Relaxed structures from a DFT study of CH2CNHCH2 adsorbed on Ru(0001)

They can include metastable forms and reference structures, such as a clean host or a free molecule. Learned potentials proposed many of the starting structures, and made any amorphous part.

A slab (C3H5NRu64), relaxed in rev-vdW-DF2 with the first 32 atoms held:
73
Lattice="10.8425 0 0 -5.4212 9.3898 0 0 0 22.5" pbc="T T F"
Ru 0 1.565 6
Ru 2.711 1.565 6
Ru 5.421 1.565 6
Ru 8.132 1.565 6
Ru -1.355 3.912 6
Ru 1.355 3.912 6
Ru 4.066 3.912 6
Ru 6.777 3.912 6
Ru -2.711 6.26 6
Ru 0 6.26 6
Ru 2.711 6.26 6
Ru 5.421 6.26 6
Ru -4.066 8.607 6
Ru -1.355 8.607 6
Ru 1.355 8.607 6
Ru 4.066 8.607 6
Ru 1.355 0.783 8.138
Ru 4.066 0.783 8.138
Ru 6.777 0.783 8.138
Ru 9.487 0.783 8.138
Ru 0 3.13 8.138
Ru 2.711 3.13 8.138
Ru 5.421 3.13 8.138
Ru 8.132 3.13 8.138
Ru -1.355 5.477 8.138
Ru 1.355 5.477 8.138
Ru 4.066 5.477 8.138
Ru 6.777 5.477 8.138
Ru -2.711 7.825 8.138
Ru 0 7.825 8.138
Ru 2.711 7.825 8.138
Ru 5.421 7.825 8.138
Ru 1.354 8.608 10.248
Ru 0.008 1.557 10.271
Ru 2.713 1.567 10.273
Ru 5.429 1.563 10.274
Ru 8.14 1.56 10.274
Ru -1.351 3.907 10.265
Ru 1.364 3.908 10.271
Ru 4.076 3.898 10.266
Ru 6.784 3.907 10.262
Ru -2.715 6.251 10.274
Ru 0.008 6.26 10.271
Ru 2.713 6.263 10.264
Ru 5.432 6.264 10.253
Ru -4.049 8.614 10.255
Ru -1.343 8.601 10.274
Ru 4.07 8.614 10.262
Ru 1.361 0.78 12.334
Ru 4.071 0.788 12.332
Ru 6.782 0.785 12.327
Ru 9.496 0.799 12.337
Ru -0.004 3.125 12.336
Ru 2.712 3.118 12.33
Ru 5.432 3.089 12.327
Ru 8.141 3.118 12.333
Ru 1.328 5.45 12.322
Ru -1.335 5.474 12.326
Ru 4.036 5.467 12.345
Ru -2.661 7.841 12.32
Ru -0.005 7.825 12.326
Ru 6.79 5.475 12.386
Ru 2.72 7.797 12.386
Ru 5.447 7.878 12.377
C 5.447 6.638 14.004
N 4.156 6.178 14.386
C 3.067 7.178 14.411
C 6.595 5.968 14.527
H -3.372 6.577 14.772
H 2.184 6.698 14.858
H 3.364 8.057 15.003
H 4.139 5.476 15.139
H 6.445 5.119 15.21

A slab (C3H5NRu64), relaxed in rev-vdW-DF2 with the first 32 atoms held:
73
Lattice="10.8425 0 0 -5.4212 9.3898 0 0 0 22.5" pbc="T T F"
Ru 0 1.565 6
Ru 2.711 1.565 6
Ru 5.421 1.565 6
Ru 8.132 1.565 6
Ru -1.355 3.912 6
Ru 1.355 3.912 6
Ru 4.066 3.912 6
Ru 6.777 3.912 6
Ru -2.711 6.26 6
Ru 0 6.26 6
Ru 2.711 6.26 6
Ru 5.421 6.26 6
Ru -4.066 8.607 6
Ru -1.355 8.607 6
Ru 1.355 8.607 6
Ru 4.066 8.607 6
Ru 1.355 0.783 8.138
Ru 4.066 0.783 8.138
Ru 6.777 0.783 8.138
Ru 9.487 0.783 8.138
Ru 0 3.13 8.138
Ru 2.711 3.13 8.138
Ru 5.421 3.13 8.138
Ru 8.132 3.13 8.138
Ru -1.355 5.477 8.138
Ru 1.355 5.477 8.138
Ru 4.066 5.477 8.138
Ru 6.777 5.477 8.138
Ru -2.711 7.825 8.138
Ru 0 7.825 8.138
Ru 2.711 7.825 8.138
Ru 5.421 7.825 8.138
Ru 6.771 3.9 10.242
Ru 0.005 1.561 10.268
Ru 2.723 1.562 10.27
Ru 5.42 1.577 10.28
Ru 8.137 1.552 10.263
Ru -1.338 3.917 10.268
Ru 1.363 3.907 10.276
Ru 4.072 3.903 10.257
Ru -2.686 6.258 10.259
Ru 0.005 6.252 10.252
Ru 2.712 6.26 10.277
Ru 5.406 6.256 10.258
Ru -4.055 8.602 10.269
Ru -1.342 8.602 10.273
Ru 1.359 8.593 10.278
Ru 4.078 8.601 10.269
Ru 6.785 0.726 12.329
Ru 9.508 0.742 12.322
Ru 1.36 0.784 12.333
Ru 4.063 0.783 12.341
Ru 0.036 3.121 12.332
Ru 2.738 3.126 12.339
Ru 1.345 5.464 12.331
Ru 4.03 5.481 12.328
Ru 6.778 5.509 12.305
Ru -0.003 7.808 12.332
Ru 2.726 7.817 12.331
Ru 5.423 7.823 12.322
Ru -2.703 7.865 12.322
Ru 8.174 3.044 12.352
Ru 5.424 3.147 12.44
Ru -1.406 5.455 12.433
C 6.813 3.544 13.956
N 7.139 4.929 14.301
C 7.635 2.489 14.441
C -2.274 5.321 14.428
H 7.18 1.49 14.555
H -2.245 6.308 14.911
H -1.699 4.6 15.028
H 6.497 5.344 14.986
H 8.445 2.665 15.159
